Relaxed structures: R-3 CrI3(0001) on P63/mmc WSe2(0001)

1 cell of CrI3(0001) on 4 of WSe2(0001), with [1-210] along [11-20]; the film is strained by −4.2% and −4.2% in the plane and +4.7% along its normal. The learned potential PET-MAD placed the film on the substrate, for up to three pairs of terminations. DFT then relaxed up to 6 Å on each side of the interface, with the rest of the substrate held and the rest of the film rigid, and the same atoms of each slab alone.

The interface (8 Cr, 24 I, 32 Se and 16 W atoms), relaxed in r2SCAN+rVV10:
80
Lattice="6.5986 0 0 -3.2993 5.7146 0 0 0 64" pbc="T T F"
Se 1.656 0.946 6.538
Se 4.955 0.946 6.538
Se 0.006 3.803 6.538
Se 3.306 3.803 6.538
W 0.004 1.898 8.202
W 3.303 1.898 8.202
W -1.646 4.755 8.202
W 1.653 4.755 8.202
Se 1.653 0.945 9.863
Se 4.953 0.945 9.863
Se 0.004 3.803 9.863
Se 3.303 3.803 9.863
Se 0 1.905 13.178
Se 3.299 1.905 13.178
Se -1.65 4.762 13.178
Se 1.65 4.762 13.178
W 1.65 0.952 14.845
W 4.949 0.952 14.845
W 0 3.81 14.845
W 3.299 3.81 14.845
Se 0 1.905 16.511
Se 3.299 1.905 16.511
Se -1.65 4.762 16.511
Se 1.65 4.762 16.511
Se 1.65 0.952 19.72
Se 4.949 0.952 19.72
Se 0 3.81 19.72
Se 3.299 3.81 19.72
W 0 1.905 21.386
W 3.299 1.905 21.386
W -1.65 4.762 21.386
W 1.65 4.762 21.386
Se 1.65 0.952 23.053
Se 4.949 0.952 23.053
Se 0 3.81 23.053
Se 3.299 3.81 23.053
Se -0.033 1.882 26.342
Se 3.269 1.882 26.343
Se -1.684 4.742 26.343
Se 1.615 4.737 26.343
W 1.617 0.934 28.009
W 4.919 0.927 28.009
W -0.038 3.785 28.009
W 3.266 3.787 28.009
Se -0.034 1.881 29.679
Se 3.274 1.881 29.674
Se -1.686 4.747 29.673
Se 1.611 4.732 29.672
I 2.061 1.877 33.307
I -1.224 3.655 33.307
I 2.178 5.637 33.31
Cr -0.095 1.819 34.929
Cr 3.205 3.723 34.914
I 4.332 1.878 36.532
I 1.044 3.669 36.532
I -2.36 5.622 36.532
I 5.34 0.012 40.154
I 2.051 1.713 40.154
I -1.077 3.729 40.154
Cr -0.095 1.818 41.784
Cr -0.095 5.628 41.796
I 1.058 0.018 43.425
I 4.368 1.719 43.425
I 0.888 3.716 43.425
I 2.222 1.824 47.127
I -1.259 3.821 47.127
I 2.051 5.523 47.127
Cr 3.204 3.723 48.769
Cr -0.095 5.628 48.757
I 4.187 1.812 50.398
I 1.058 3.828 50.398
I -2.23 5.529 50.398
I 2.041 1.916 54.1
I -1.248 3.618 54.1
I 2.222 5.634 54.1
Cr -0.095 1.818 55.741
Cr 3.204 3.723 55.73
I 4.358 1.923 57.371
I 1.069 3.624 57.371
I -2.412 5.621 57.371

The strained slab of R-3 CrI3(0001) alone (8 Cr and 24 I atoms), relaxed in r2SCAN+rVV10:
32
Lattice="6.5986 0 0 -3.2993 5.7146 0 0 0 38.4" pbc="T T F"
I 2.066 1.877 7.145
I -1.229 3.658 7.146
I 2.175 5.627 7.146
Cr -0.095 1.816 8.761
Cr 3.204 3.721 8.756
I 4.335 1.877 10.374
I 1.041 3.664 10.373
I -2.364 5.622 10.374
I 5.34 0.011 14.078
I 2.051 1.713 14.078
I -1.077 3.729 14.078
Cr -0.095 1.818 15.708
Cr -0.095 5.627 15.72
I 1.058 0.018 17.349
I 4.368 1.719 17.349
I 0.887 3.716 17.349
I 2.222 1.824 21.051
I -1.259 3.821 21.051
I 2.051 5.522 21.051
Cr 3.204 3.722 22.692
Cr -0.095 5.627 22.68
I 4.187 1.811 24.322
I 1.058 3.827 24.322
I -2.231 5.529 24.322
I 2.041 1.916 28.024
I -1.248 3.618 28.024
I 2.222 5.633 28.024
Cr -0.095 1.818 29.665
Cr 3.204 3.722 29.653
I 4.357 1.922 31.295
I 1.069 3.624 31.295
I -2.412 5.621 31.295
